Relaxed structures from a DFT study of a vacancy of N in GaN (P63mc)

They can include metastable forms and reference structures, such as a clean host or a free molecule. Learned potentials proposed many of the starting structures, and made any amorphous part.

A periodic cell (Ga150N149, charge +3), relaxed in HSE06:
299
Lattice="15.9242 0 0 -7.9621 13.7908 0 0 0 15.534" pbc="T T T"
N 6.38 1.849 1.941
N 9.542 1.849 1.941
N 3.193 1.851 1.944
N 12.73 1.851 1.944
N -1.608 4.598 1.944
N 1.606 4.598 1.944
N 7.961 4.6 1.947
N -3.2 7.36 1.941
N 3.199 7.36 1.941
N 6.372 7.353 1.947
N 9.551 7.353 1.947
N -4.781 10.098 1.941
N -1.595 10.112 1.947
N 1.594 10.112 1.947
N 4.78 10.098 1.941
N -6.377 12.858 1.944
N -0.001 12.874 1.947
N 6.375 12.858 1.944
N 4.772 4.594 1.951
N 11.15 4.594 1.951
N -0.001 7.351 1.951
N 7.961 10.118 1.951
N -3.189 12.873 1.952
N 3.188 12.873 1.952
Ga 4.846 0.913 2.592
Ga 7.961 0.917 2.587
Ga 11.076 0.913 2.592
Ga 3.206 3.69 2.615
Ga 6.377 3.686 2.589
Ga 9.546 3.686 2.589
Ga 12.717 3.69 2.615
Ga 4.788 6.438 2.589
Ga 7.961 6.436 2.587
Ga 11.134 6.438 2.589
Ga -1.622 6.499 2.592
Ga 1.621 6.499 2.592
Ga -3.184 9.195 2.587
Ga -0.001 9.205 2.587
Ga 3.182 9.195 2.587
Ga 6.373 9.182 2.589
Ga 9.55 9.182 2.589
Ga -4.737 11.895 2.592
Ga -1.584 11.946 2.587
Ga 1.582 11.946 2.587
Ga 4.736 11.895 2.592
Ga 7.961 11.927 2.615
Ga 1.946 0.715 2.727
Ga 13.977 0.715 2.727
Ga -0.001 4.086 2.727
N 4.772 0.921 4.537
N 7.961 0.919 4.536
N 11.15 0.921 4.537
N 6.369 3.677 4.538
N 9.554 3.677 4.538
N -1.593 6.431 4.537
N 1.591 6.431 4.537
N 4.776 6.436 4.538
N 7.961 6.436 4.538
N 11.147 6.436 4.538
N -3.185 9.194 4.536
N -0.001 9.193 4.536
N 3.183 9.194 4.536
N 6.368 9.194 4.538
N 9.554 9.194 4.538
N -4.782 11.955 4.537
N -1.594 11.952 4.536
N 1.593 11.952 4.536
N 4.78 11.955 4.537
N 1.597 0.916 4.553
N 14.325 0.916 4.553
N -0.001 3.684 4.553
N 3.184 3.678 4.552
N 12.738 3.678 4.552
N 7.961 11.951 4.552
Ga -0.001 1.839 5.182
Ga 6.378 1.843 5.184
Ga 9.544 1.843 5.184
Ga 3.218 1.859 5.221
Ga 12.705 1.859 5.221
Ga -1.628 4.616 5.221
Ga 1.626 4.615 5.221
Ga 4.793 4.606 5.186
Ga 7.961 4.6 5.18
Ga 11.129 4.606 5.186
Ga -3.194 7.361 5.184
Ga -0.001 7.363 5.184
Ga 3.192 7.361 5.184
Ga 6.372 7.353 5.18
Ga 9.551 7.353 5.18
Ga -4.777 10.103 5.184
Ga -1.592 10.114 5.179
Ga 1.591 10.114 5.179
Ga 4.776 10.103 5.184
Ga 7.961 10.094 5.186
Ga -6.372 12.832 5.221
Ga 6.37 12.832 5.221
Ga -3.178 12.867 5.184
Ga -0.001 12.87 5.179
Ga 3.177 12.867 5.184
N -0.001 1.839 7.118
N 3.183 1.838 7.148
N 6.368 1.839 7.129
N 9.554 1.839 7.129
N 12.74 1.838 7.148
N -1.592 4.596 7.148
N 1.591 4.596 7.148
N 4.777 4.597 7.131
N 7.961 4.597 7.128
N 11.146 4.597 7.131
N -3.185 7.354 7.129
N -0.001 7.354 7.129
N 3.184 7.354 7.129
N 6.369 7.355 7.128
N 9.554 7.355 7.128
N -4.779 10.114 7.129
N -1.594 10.113 7.127
N 1.592 10.113 7.127
N 4.777 10.114 7.129
N 7.961 10.113 7.131
N -6.371 12.873 7.148
N -3.186 12.872 7.129
N -0.001 12.872 7.127
N 3.185 12.872 7.129
N 6.369 12.873 7.148
Ga 1.592 0.919 7.783
Ga 4.787 0.914 7.775
Ga 7.961 0.917 7.768
Ga 11.135 0.914 7.775
Ga 14.331 0.919 7.783
Ga -0.001 3.678 7.783
Ga 3.195 3.684 7.781
Ga 6.373 3.678 7.769
Ga 9.55 3.678 7.769
Ga 12.728 3.684 7.781
Ga -1.594 6.448 7.775
Ga 1.592 6.448 7.775
Ga 4.779 6.439 7.769
Ga 7.961 6.436 7.767
Ga 11.144 6.439 7.769
Ga -3.184 9.195 7.768
Ga -0.001 9.198 7.767
Ga 3.182 9.195 7.768
Ga 6.368 9.19 7.769
Ga 9.555 9.19 7.769
Ga -4.768 11.946 7.775
Ga -1.59 11.95 7.767
Ga 1.588 11.95 7.767
Ga 4.766 11.946 7.775
Ga 7.961 11.94 7.781
N 1.588 0.921 9.738
N 4.78 0.917 9.721
N 7.961 0.919 9.718
N 11.143 0.917 9.721
N 14.334 0.921 9.738
N -0.001 3.673 9.738
N 3.188 3.679 9.725
N 6.369 3.677 9.719
N 9.553 3.677 9.719
N 12.735 3.679 9.725
N -1.593 6.439 9.721
N 1.591 6.439 9.721
N 4.776 6.436 9.719
N 7.961 6.436 9.717
N 11.146 6.436 9.719
N -3.185 9.194 9.718
N -0.001 9.194 9.717
N 3.183 9.194 9.718
N 6.368 9.194 9.719
N 9.554 9.194 9.719
N 7.961 11.948 9.725
N -4.775 11.95 9.721
N -1.593 11.952 9.717
N 1.591 11.952 9.717
N 4.773 11.95 9.721
Ga 3.198 1.842 10.346
Ga 12.725 1.842 10.346
Ga -1.603 4.607 10.346
Ga 1.602 4.607 10.346
Ga -6.367 12.858 10.346
Ga 6.365 12.858 10.346
Ga -0.001 1.839 10.368
Ga 6.374 1.84 10.353
Ga 9.549 1.84 10.353
Ga 4.785 4.602 10.355
Ga 7.961 4.599 10.353
Ga 11.138 4.602 10.355
Ga -3.19 7.359 10.353
Ga -0.001 7.361 10.355
Ga 3.188 7.359 10.353
Ga 6.371 7.354 10.353
Ga 9.552 7.354 10.353
Ga -4.777 10.108 10.353
Ga -1.592 10.114 10.352
Ga 1.591 10.114 10.352
Ga 4.775 10.108 10.353
Ga 7.961 10.103 10.355
Ga -3.18 12.868 10.355
Ga -0.001 12.87 10.352
Ga 3.179 12.868 10.355
N 3.2 1.844 12.305
N 6.372 1.841 12.307
N 9.55 1.841 12.307
N 12.723 1.844 12.305
N -1.605 4.608 12.305
N 1.604 4.608 12.305
N 4.779 4.598 12.309
N 7.961 4.598 12.306
N 11.144 4.598 12.309
N -3.189 7.357 12.307
N -0.001 7.356 12.31
N 3.187 7.357 12.307
N 6.37 7.354 12.306
N 9.553 7.354 12.306
N -4.778 10.109 12.307
N -1.593 10.113 12.306
N 1.591 10.113 12.306
N 4.777 10.109 12.307
N 7.961 10.11 12.309
N -6.367 12.855 12.305
N -3.185 12.871 12.31
N -0.001 12.871 12.306
N 3.183 12.871 12.31
N 6.365 12.855 12.305
N -0.001 1.839 12.374
Ga 1.643 0.89 12.879
Ga 4.794 0.915 12.937
Ga 7.961 0.917 12.936
Ga 11.128 0.915 12.937
Ga 14.28 0.89 12.879
Ga -0.001 3.736 12.879
Ga 3.196 3.684 12.935
Ga 6.374 3.68 12.938
Ga 9.549 3.68 12.938
Ga 12.727 3.684 12.935
Ga 4.781 6.439 12.938
Ga 7.961 6.436 12.938
Ga 11.142 6.439 12.938
Ga -1.598 6.453 12.937
Ga 1.597 6.453 12.937
Ga -3.184 9.195 12.936
Ga -0.001 9.199 12.938
Ga 3.182 9.195 12.936
Ga 6.368 9.188 12.938
Ga 9.554 9.188 12.938
Ga -4.765 11.939 12.937
Ga -1.589 11.949 12.938
Ga 1.587 11.949 12.938
Ga 4.764 11.939 12.937
Ga 7.961 11.938 12.935
N 1.613 0.907 14.893
N 4.777 0.919 14.897
N 7.961 0.917 14.892
N 11.145 0.918 14.897
N 14.31 0.907 14.893
N -0.001 3.702 14.893
N 3.183 3.677 14.899
N 6.369 3.678 14.895
N 9.554 3.678 14.895
N 12.74 3.677 14.899
N -1.593 6.437 14.897
N 1.591 6.437 14.897
N 4.777 6.435 14.895
N 7.961 6.436 14.893
N 11.145 6.435 14.895
N -3.184 9.195 14.892
N -0.001 9.194 14.895
N 3.182 9.195 14.892
N 6.37 9.194 14.895
N 9.553 9.194 14.895
N -4.777 11.951 14.897
N -1.593 11.952 14.895
N 1.591 11.952 14.895
N 4.775 11.951 14.897
N 7.961 11.953 14.899
Ga -0.001 1.839 15.014
Ga 3.206 1.848 15.511
Ga 6.378 1.843 15.518
Ga 9.545 1.843 15.518
Ga 12.716 1.848 15.511
Ga -1.612 4.611 15.511
Ga 1.611 4.611 15.511
Ga 4.787 4.603 15.528
Ga 7.961 4.601 15.526
Ga 11.136 4.603 15.528
Ga -3.194 7.361 15.518
Ga -0.001 7.363 15.524
Ga 3.192 7.361 15.518
Ga 6.372 7.353 15.526
Ga 9.55 7.353 15.526
Ga -4.777 10.103 15.518
Ga -1.593 10.113 15.526
Ga 1.591 10.113 15.526
Ga 4.776 10.103 15.518
Ga 7.961 10.101 15.528
Ga -6.367 12.847 15.511
Ga 6.366 12.847 15.511
Ga -3.179 12.867 15.524
Ga -0.001 12.871 15.526
Ga 3.177 12.867 15.524

A periodic cell (Ga150N149, charge +1), relaxed in HSE06:
299
Lattice="15.9242 0 0 -7.9621 13.7908 0 0 0 15.534" pbc="T T T"
Ga 6.37 1.841 -0.001
Ga 9.554 1.841 -0.001
Ga -1.591 4.592 0.001
Ga 1.59 4.592 0.001
Ga 4.779 4.597 -0.001
Ga 11.145 4.597 -0.001
Ga 0 7.338 0.007
Ga -3.192 7.351 0.005
Ga 3.191 7.351 0.005
Ga 6.371 7.354 -0.001
Ga 9.553 7.354 -0.001
Ga -4.781 10.117 0.001
Ga -1.608 10.122 0.008
Ga 1.607 10.122 0.008
Ga 4.78 10.117 0.001
Ga -3.19 12.872 0.001
Ga 0 12.88 0.005
Ga 3.19 12.872 0.001
N 3.185 1.839 1.95
N 12.739 1.839 1.95
N 0 7.367 1.941
N -1.583 10.107 1.941
N 1.582 10.107 1.941
N 7.962 10.113 1.95
N 0 1.84 1.95
N 6.369 1.838 1.951
N 9.554 1.838 1.951
N -1.591 4.601 1.95
N 1.591 4.601 1.95
N 4.776 4.597 1.951
N 7.962 4.597 1.951
N 11.147 4.597 1.951
N -3.186 7.355 1.952
N 3.185 7.355 1.952
N 6.369 7.355 1.951
N 9.555 7.355 1.951
N -4.774 10.113 1.95
N 4.773 10.113 1.95
N -6.369 12.871 1.95
N -3.183 12.868 1.95
N 0 12.872 1.952
N 3.182 12.868 1.95
N 6.368 12.871 1.95
Ga 1.592 0.919 2.588
Ga 4.777 0.921 2.588
Ga 7.962 0.925 2.59
Ga 11.146 0.921 2.588
Ga 14.331 0.919 2.588
Ga 0 3.676 2.59
Ga 3.186 3.677 2.588
Ga 6.37 3.678 2.588
Ga 9.553 3.678 2.588
Ga 12.738 3.677 2.588
Ga -1.6 6.434 2.591
Ga 1.599 6.434 2.591
Ga 4.781 6.433 2.59
Ga 7.962 6.435 2.588
Ga 11.142 6.433 2.59
Ga -3.19 9.189 2.591
Ga 0 9.194 2.605
Ga 3.189 9.189 2.591
Ga 6.371 9.193 2.588
Ga 9.553 9.193 2.588
Ga -4.779 11.953 2.59
Ga -1.591 11.959 2.591
Ga 1.59 11.959 2.591
Ga 4.778 11.953 2.59
Ga 7.962 11.952 2.588
N 1.592 0.92 4.54
N 4.777 0.919 4.54
N 7.962 0.918 4.541
N 11.146 0.919 4.54
N 14.331 0.92 4.54
N 0 3.678 4.54
N 3.184 3.678 4.54
N 6.369 3.678 4.54
N 9.554 3.678 4.54
N 12.74 3.678 4.54
N -1.59 6.438 4.539
N 1.59 6.438 4.539
N 4.776 6.437 4.541
N 7.962 6.436 4.54
N 11.148 6.437 4.541
N -3.182 9.195 4.539
N 0 9.194 4.545
N 3.181 9.195 4.539
N 6.368 9.194 4.54
N 9.555 9.194 4.54
N -1.592 11.949 4.539
N 1.591 11.949 4.539
N -4.777 11.952 4.54
N 4.776 11.952 4.54
N 7.962 11.952 4.54
Ga 0 1.838 5.177
Ga 3.184 1.839 5.176
Ga 6.369 1.84 5.177
Ga 9.555 1.839 5.177
Ga 12.739 1.839 5.176
Ga -1.593 4.596 5.177
Ga 1.592 4.596 5.177
Ga 4.777 4.596 5.177
Ga 7.962 4.597 5.176
Ga 11.146 4.596 5.177
Ga -3.186 7.355 5.178
Ga 0 7.353 5.183
Ga 3.185 7.355 5.178
Ga 6.37 7.355 5.177
Ga 9.553 7.355 5.177
Ga -4.779 10.114 5.177
Ga -1.594 10.114 5.183
Ga 1.594 10.114 5.183
Ga 4.778 10.114 5.177
Ga 7.962 10.114 5.176
Ga -6.371 12.872 5.177
Ga -3.186 12.872 5.177
Ga 0 12.872 5.178
Ga 3.186 12.872 5.177
Ga 6.37 12.872 5.177
N 0 1.839 7.129
N 3.184 1.839 7.129
N 6.369 1.839 7.129
N 9.554 1.839 7.129
N 12.739 1.839 7.129
N -1.593 4.598 7.13
N 1.592 4.598 7.13
N 4.776 4.597 7.129
N 7.962 4.597 7.129
N 11.147 4.597 7.129
N -3.184 7.356 7.132
N 0 7.356 7.135
N 3.183 7.356 7.132
N 6.369 7.356 7.129
N 9.554 7.356 7.129
N -4.777 10.113 7.13
N -1.592 10.113 7.135
N 1.592 10.113 7.135
N 4.776 10.113 7.13
N 7.962 10.113 7.129
N -6.37 12.871 7.129
N -3.184 12.871 7.13
N 0 12.87 7.132
N 3.183 12.871 7.13
N 6.369 12.871 7.129
Ga 1.592 0.919 7.764
Ga 4.777 0.92 7.764
Ga 7.962 0.921 7.764
Ga 11.147 0.92 7.764
Ga 14.331 0.919 7.764
Ga 0 3.677 7.765
Ga 3.185 3.677 7.764
Ga 6.37 3.678 7.764
Ga 9.554 3.678 7.764
Ga 12.738 3.677 7.764
Ga -1.594 6.434 7.766
Ga 1.593 6.434 7.766
Ga 4.778 6.435 7.764
Ga 7.962 6.435 7.764
Ga 11.145 6.435 7.764
Ga -3.187 9.194 7.766
Ga 0 9.194 7.766
Ga 3.187 9.194 7.766
Ga 6.37 9.194 7.764
Ga 9.553 9.194 7.764
Ga -4.779 11.953 7.765
Ga -1.594 11.954 7.766
Ga 1.593 11.954 7.766
Ga 4.778 11.953 7.765
Ga 7.962 11.952 7.764
N 1.592 0.92 9.718
N 4.777 0.919 9.719
N 7.962 0.92 9.718
N 11.146 0.919 9.719
N 14.331 0.92 9.718
N 0 3.678 9.719
N 3.184 3.678 9.719
N 6.369 3.678 9.718
N 9.554 3.678 9.718
N 12.739 3.678 9.719
N -1.592 6.436 9.724
N 1.591 6.436 9.724
N 4.777 6.436 9.718
N 7.962 6.436 9.718
N 11.146 6.436 9.718
N -3.184 9.194 9.724
N 0 9.194 9.729
N 3.184 9.194 9.724
N 6.369 9.194 9.719
N 9.554 9.194 9.719
N -4.777 11.952 9.719
N -1.593 11.951 9.724
N 1.592 11.951 9.724
N 4.777 11.952 9.719
N 7.962 11.952 9.718
Ga 0 7.352 10.345
Ga -1.596 10.115 10.344
Ga 1.595 10.115 10.345
Ga 0 1.838 10.352
Ga 3.184 1.839 10.352
Ga 6.369 1.84 10.352
Ga 9.554 1.84 10.352
Ga 12.739 1.839 10.352
Ga -1.593 4.593 10.353
Ga 1.592 4.593 10.353
Ga 4.778 4.596 10.352
Ga 7.962 4.597 10.352
Ga 11.146 4.596 10.352
Ga -3.189 7.353 10.352
Ga 3.188 7.353 10.352
Ga 6.371 7.355 10.352
Ga 9.553 7.355 10.352
Ga -4.781 10.115 10.353
Ga 4.78 10.115 10.353
Ga 7.962 10.114 10.352
Ga -6.371 12.872 10.352
Ga -3.188 12.874 10.353
Ga 0 12.876 10.352
Ga 3.187 12.874 10.353
Ga 6.37 12.872 10.352
N 0 1.84 12.307
N 3.184 1.839 12.307
N 6.369 1.839 12.307
N 9.554 1.839 12.307
N 12.739 1.839 12.307
N -1.592 4.599 12.309
N 1.591 4.599 12.309
N 4.777 4.597 12.307
N 7.962 4.597 12.307
N 11.147 4.597 12.307
N -3.186 7.355 12.308
N 0 7.359 12.326
N 3.185 7.355 12.308
N 6.369 7.356 12.307
N 9.554 7.356 12.307
N -4.775 10.113 12.309
N -1.589 10.111 12.325
N 1.588 10.111 12.325
N 4.774 10.113 12.309
N 7.962 10.113 12.307
N -6.37 12.871 12.307
N -3.184 12.869 12.309
N 0 12.872 12.308
N 3.183 12.869 12.309
N 6.369 12.871 12.307
Ga 1.592 0.919 12.942
Ga 4.777 0.922 12.941
Ga 7.962 0.925 12.941
Ga 11.147 0.922 12.941
Ga 14.332 0.919 12.942
Ga 0 3.676 12.942
Ga 3.186 3.677 12.941
Ga 6.37 3.678 12.941
Ga 9.553 3.678 12.941
Ga 12.737 3.677 12.941
Ga -1.603 6.431 12.939
Ga 1.602 6.431 12.939
Ga 4.782 6.433 12.941
Ga 7.962 6.435 12.941
Ga 11.142 6.433 12.941
Ga -3.194 9.188 12.939
Ga 0 9.194 12.882
Ga 3.193 9.188 12.939
Ga 6.371 9.193 12.941
Ga 9.552 9.193 12.941
Ga -4.78 11.953 12.942
Ga -1.592 11.963 12.939
Ga 1.591 11.963 12.939
Ga 4.779 11.953 12.942
Ga 7.962 11.952 12.942
N 1.593 0.92 14.896
N 4.78 0.915 14.896
N 7.962 0.917 14.895
N 11.143 0.915 14.896
N 14.331 0.92 14.896
N 0 3.682 14.896
N 3.182 3.683 14.896
N 6.369 3.678 14.895
N 9.554 3.678 14.895
N 12.741 3.683 14.896
N 4.774 6.437 14.895
N 7.962 6.436 14.895
N 11.149 6.437 14.895
N -1.586 6.455 14.895
N 1.586 6.455 14.895
N -3.166 9.19 14.895
N 3.165 9.19 14.895
N 6.364 9.193 14.896
N 9.559 9.193 14.896
N -1.58 11.937 14.895
N 1.579 11.937 14.895
N -4.774 11.95 14.896
N 4.773 11.95 14.896
N 7.962 11.951 14.896
Ga 0 1.837 15.532
Ga 3.184 1.839 15.532
Ga 12.739 1.839 15.532
Ga 7.962 4.597 15.532
Ga 7.962 10.114 15.532
Ga -6.371 12.872 15.532
Ga 6.371 12.872 15.532

A periodic cell (Ga150N149, net moment 1 μB), relaxed in HSE06:
299
Lattice="15.9242 0 0 -7.9621 13.7908 0 0 0 15.534" pbc="T T T"
Ga 9.553 1.838 -0.001
Ga 12.738 1.838 -0.001
Ga -1.594 4.598 0.001
Ga 7.962 4.598 0.001
Ga 11.146 4.596 0.003
Ga -3.186 7.36 0.007
Ga -0.001 7.358 0.004
Ga 3.184 7.357 0.002
Ga 6.369 7.358 0.004
Ga 9.554 7.36 0.007
Ga -1.597 10.115 0.001
Ga 1.59 10.114 0.003
Ga 4.777 10.114 0.003
Ga 7.964 10.115 0.001
Ga 3.184 12.871 -0.001
N -0.005 1.848 1.946
N 3.184 1.847 1.941
N 6.373 1.848 1.946
N -4.778 10.13 1.946
N -6.382 12.887 1.933
N -3.174 12.887 1.933
N 0 12.874 1.95
N 6.368 12.874 1.95
N 9.554 1.841 1.952
N 12.738 1.841 1.952
N -1.597 4.604 1.954
N 1.59 4.604 1.951
N 4.778 4.604 1.951
N 7.964 4.604 1.954
N 11.146 4.6 1.956
N -3.189 7.369 1.964
N -0.003 7.362 1.958
N 3.184 7.36 1.956
N 6.371 7.362 1.958
N 9.557 7.369 1.964
N -1.601 10.117 1.958
N 1.588 10.114 1.958
N 4.779 10.114 1.958
N 7.969 10.117 1.958
N 3.184 12.872 1.953
Ga -4.778 11.98 2.545
Ga 1.589 0.932 2.577
Ga 4.778 0.932 2.577
Ga 7.961 0.922 2.585
Ga 11.146 0.92 2.588
Ga 14.331 0.922 2.585
Ga -0.003 3.685 2.586
Ga 3.184 3.685 2.584
Ga 6.371 3.685 2.586
Ga 9.554 3.679 2.59
Ga 12.738 3.679 2.59
Ga -1.597 6.444 2.592
Ga 1.59 6.442 2.59
Ga 4.778 6.442 2.59
Ga 7.965 6.444 2.592
Ga 11.146 6.439 2.592
Ga -3.2 9.21 2.603
Ga -0.008 9.2 2.597
Ga 3.184 9.198 2.593
Ga 6.376 9.2 2.597
Ga 9.568 9.21 2.603
Ga -1.594 11.957 2.585
Ga 1.591 11.954 2.589
Ga 4.777 11.954 2.589
Ga 7.962 11.957 2.585
N 1.586 0.945 4.529
N 4.782 0.945 4.529
N 7.96 0.92 4.54
N 11.146 0.918 4.541
N 14.332 0.92 4.54
N -0.005 3.69 4.54
N 3.184 3.691 4.537
N 6.373 3.69 4.54
N 9.554 3.677 4.543
N 12.738 3.677 4.543
N -1.602 6.447 4.544
N 1.588 6.445 4.544
N 4.78 6.445 4.544
N 7.97 6.447 4.544
N 11.146 6.434 4.543
N 3.184 9.2 4.548
N -4.778 12.032 4.477
N -1.596 11.954 4.538
N 1.59 11.953 4.543
N 4.778 11.953 4.543
N 7.964 11.954 4.538
N -3.222 9.22 4.573
N -0.018 9.203 4.554
N 6.386 9.203 4.554
N 9.59 9.22 4.573
Ga 9.553 1.837 5.177
Ga 12.739 1.837 5.177
Ga -0.006 1.851 5.173
Ga 3.184 1.852 5.168
Ga 6.373 1.851 5.173
Ga -1.599 4.605 5.178
Ga 1.589 4.605 5.176
Ga 4.779 4.605 5.176
Ga 7.966 4.605 5.178
Ga 11.146 4.595 5.179
Ga -3.198 7.366 5.181
Ga -0.008 7.361 5.181
Ga 3.184 7.36 5.179
Ga 6.375 7.361 5.181
Ga 9.565 7.366 5.181
Ga -1.619 10.118 5.197
Ga 1.584 10.115 5.181
Ga 4.784 10.115 5.181
Ga 7.986 10.118 5.197
Ga -4.778 10.234 5.22
Ga -6.378 12.899 5.153
Ga -3.178 12.899 5.153
Ga -0.004 12.871 5.176
Ga 3.184 12.869 5.178
Ga 6.371 12.871 5.176
N -0.001 1.839 7.127
N 3.184 1.846 7.122
N 6.369 1.839 7.127
N 9.551 1.825 7.13
N 12.741 1.825 7.13
N -1.594 4.589 7.131
N 1.59 4.601 7.13
N 4.778 4.601 7.13
N 7.961 4.589 7.131
N 11.146 4.574 7.132
N -3.189 7.32 7.129
N 9.557 7.32 7.129
N -0.008 7.354 7.134
N 3.184 7.357 7.132
N 6.375 7.354 7.134
N 1.571 10.105 7.135
N 4.796 10.105 7.135
N -6.379 12.884 7.107
N -3.177 12.885 7.107
N -0.011 12.856 7.129
N 3.184 12.86 7.131
N 6.379 12.856 7.129
N -1.682 10.089 7.153
N 8.05 10.089 7.153
Ga -4.778 11.91 7.636
Ga 1.596 0.925 7.759
Ga 4.772 0.925 7.759
Ga 7.955 0.909 7.763
Ga 11.146 0.91 7.765
Ga 14.336 0.909 7.763
Ga 0 3.676 7.765
Ga 3.184 3.684 7.762
Ga 6.367 3.676 7.765
Ga 9.551 3.664 7.767
Ga 12.741 3.664 7.767
Ga -1.591 6.426 7.771
Ga 1.59 6.44 7.768
Ga 4.778 6.44 7.768
Ga 7.959 6.426 7.771
Ga 11.146 6.408 7.772
Ga -3.312 9.141 7.812
Ga 9.679 9.141 7.812
Ga -0.039 9.19 7.77
Ga 3.184 9.194 7.766
Ga 6.407 9.19 7.77
Ga -1.611 11.938 7.762
Ga 1.586 11.946 7.767
Ga 4.782 11.946 7.767
Ga 7.979 11.938 7.762
N -4.778 11.912 9.635
N 1.596 0.911 9.711
N 4.772 0.911 9.711
N 7.959 0.913 9.716
N 11.146 0.913 9.719
N 14.333 0.913 9.716
N 0.002 3.672 9.719
N 3.184 3.676 9.716
N 6.366 3.672 9.719
N 9.552 3.669 9.721
N 12.74 3.669 9.721
N -1.593 6.427 9.724
N 1.591 6.435 9.721
N 4.777 6.435 9.721
N 7.961 6.427 9.724
N 11.146 6.422 9.726
N -0.004 9.19 9.721
N 3.184 9.192 9.719
N 6.371 9.19 9.721
N -1.594 11.944 9.714
N 1.59 11.948 9.72
N 4.778 11.948 9.72
N 7.962 11.944 9.714
N -3.18 9.178 9.761
N 9.547 9.177 9.761
Ga 3.184 1.836 10.348
Ga -6.359 12.854 10.322
Ga -3.198 12.854 10.322
Ga 0.002 1.831 10.35
Ga 6.366 1.831 10.35
Ga 9.552 1.831 10.354
Ga 12.74 1.831 10.354
Ga -1.592 4.588 10.358
Ga 1.592 4.595 10.354
Ga 4.776 4.595 10.354
Ga 7.959 4.588 10.358
Ga 11.146 4.584 10.36
Ga -3.186 7.335 10.372
Ga 9.554 7.335 10.372
Ga -0.003 7.352 10.359
Ga 3.184 7.354 10.356
Ga 6.371 7.352 10.359
Ga -4.778 10.101 10.361
Ga -1.591 10.109 10.36
Ga 1.59 10.109 10.354
Ga 4.778 10.109 10.354
Ga 7.958 10.109 10.36
Ga -0.004 12.866 10.352
Ga 3.184 12.866 10.355
Ga 6.372 12.866 10.352
N -0.001 1.836 12.303
N 3.184 1.84 12.3
N 6.368 1.836 12.303
N 9.553 1.835 12.308
N 12.739 1.835 12.308
N -1.593 4.594 12.311
N 1.591 4.597 12.307
N 4.776 4.597 12.307
N 7.961 4.594 12.311
N 11.146 4.591 12.313
N -3.187 7.347 12.322
N 9.555 7.347 12.322
N -0.002 7.354 12.312
N 3.184 7.355 12.31
N 6.37 7.354 12.312
N -4.778 10.113 12.313
N -1.591 10.111 12.313
N 1.591 10.11 12.308
N 4.777 10.11 12.308
N 7.959 10.111 12.313
N -6.364 12.865 12.284
N -3.192 12.865 12.284
N -0.002 12.869 12.305
N 3.184 12.868 12.308
N 6.37 12.869 12.305
Ga 1.593 0.915 12.928
Ga 4.775 0.915 12.928
Ga 7.96 0.916 12.941
Ga 11.146 0.916 12.944
Ga 14.332 0.916 12.941
Ga 0 3.675 12.942
Ga 3.184 3.677 12.941
Ga 6.367 3.675 12.942
Ga 9.553 3.673 12.946
Ga 12.739 3.673 12.946
Ga 1.591 6.435 12.946
Ga 4.776 6.435 12.946
Ga -3.185 9.191 12.944
Ga -0.001 9.193 12.949
Ga 3.184 9.194 12.946
Ga 6.368 9.193 12.949
Ga 9.553 9.191 12.944
Ga 1.59 11.949 12.943
Ga 4.778 11.949 12.943
Ga -4.778 11.951 12.94
Ga -1.597 11.951 12.935
Ga 7.965 11.951 12.935
Ga -1.592 6.432 12.952
Ga 7.96 6.432 12.952
Ga 11.146 6.428 12.957
N 1.591 0.924 14.882
N 4.777 0.924 14.882
N 7.961 0.92 14.894
N 11.146 0.919 14.897
N 14.331 0.92 14.894
N -0.002 3.681 14.895
N 3.184 3.682 14.894
N 6.369 3.681 14.895
N 9.554 3.677 14.899
N 12.738 3.677 14.899
N -1.594 6.438 14.905
N 1.591 6.439 14.899
N 4.777 6.439 14.899
N 7.962 6.438 14.905
N 11.146 6.437 14.909
N -3.186 9.195 14.898
N -0.002 9.196 14.902
N 3.184 9.196 14.9
N 6.37 9.196 14.902
N 9.554 9.195 14.898
N -4.778 11.958 14.892
N -1.593 11.953 14.89
N 1.591 11.952 14.897
N 4.777 11.952 14.897
N 7.961 11.953 14.89
Ga -0.001 1.841 15.526
Ga 3.184 1.841 15.521
Ga 6.369 1.841 15.526
Ga 1.591 4.6 15.532
Ga 4.777 4.6 15.532
Ga -4.778 10.117 15.527
Ga -6.375 12.878 15.519
Ga -3.181 12.878 15.519
Ga -0.002 12.872 15.53
Ga 6.369 12.872 15.53
